Relaxed crystal structures

PbNbNBr4 (C2), relaxed in r2SCAN+rVV10:
{"group": "C2", "cell": {"a": 13.171, "b": 4.059, "c": 7.252, "beta": 105.93}, "sites": [["Pb", "2a", 0, 0, 0], ["Nb", "2b", 0, 0.5446, 0.5], ["N", "2b", 0, 0.9704, 0.5], ["Br", "4c", 0.1428, 0.4727, 0.3109], ["Br", "4c", 0.1418, 0.4739, 0.833]]}

NbO2Br (P4/nmm), relaxed in r2SCAN+rVV10:
{"group": "P4/nmm", "origin": 2, "cell": {"a": 5.253, "c": 5.97}, "sites": [["Nb", "2c", 0.25, 0.25, 0.0798], ["O", "4d", 0, 0, 0], ["Br", "2c", 0.25, 0.25, 0.4861]]}

TaNbO4Br2 (P21/m), relaxed in r2SCAN+rVV10:
{"group": "P2_1/m", "cell": {"a": 7.649, "b": 3.696, "c": 9.885, "beta": 101.26}, "sites": [["Nb", "2e", 0.2942, 0.25, 0.1478], ["Ta", "2e", 0.7934, 0.25, 0.1455], ["O", "2e", 0.0418, 0.25, 0.1646], ["O", "2e", 0.5411, 0.25, 0.1659], ["O", "2e", 0.2377, 0.25, 0.9334], ["O", "2e", 0.7362, 0.25, 0.9338], ["Br", "2e", 0.1608, 0.25, 0.6426], ["Br", "2e", 0.661, 0.25, 0.6406]]}

TaNbO4Cl2 (P21/m), no spin, relaxed in r2SCAN+rVV10:
{"group": "P2_1/m", "cell": {"a": 7.815, "b": 3.822, "c": 9.877, "beta": 101.05}, "sites": [["Nb", "2e", 0.3117, 0.25, 0.1392], ["Ta", "2e", 0.8117, 0.25, 0.137], ["O", "2e", 0.042, 0.25, 0.1325], ["O", "2e", 0.5395, 0.25, 0.1328], ["O", "2e", 0.2265, 0.25, 0.9119], ["O", "2e", 0.7258, 0.25, 0.9164], ["Cl", "2e", 0.3446, 0.25, 0.3742], ["Cl", "2e", 0.8421, 0.25, 0.372]]}
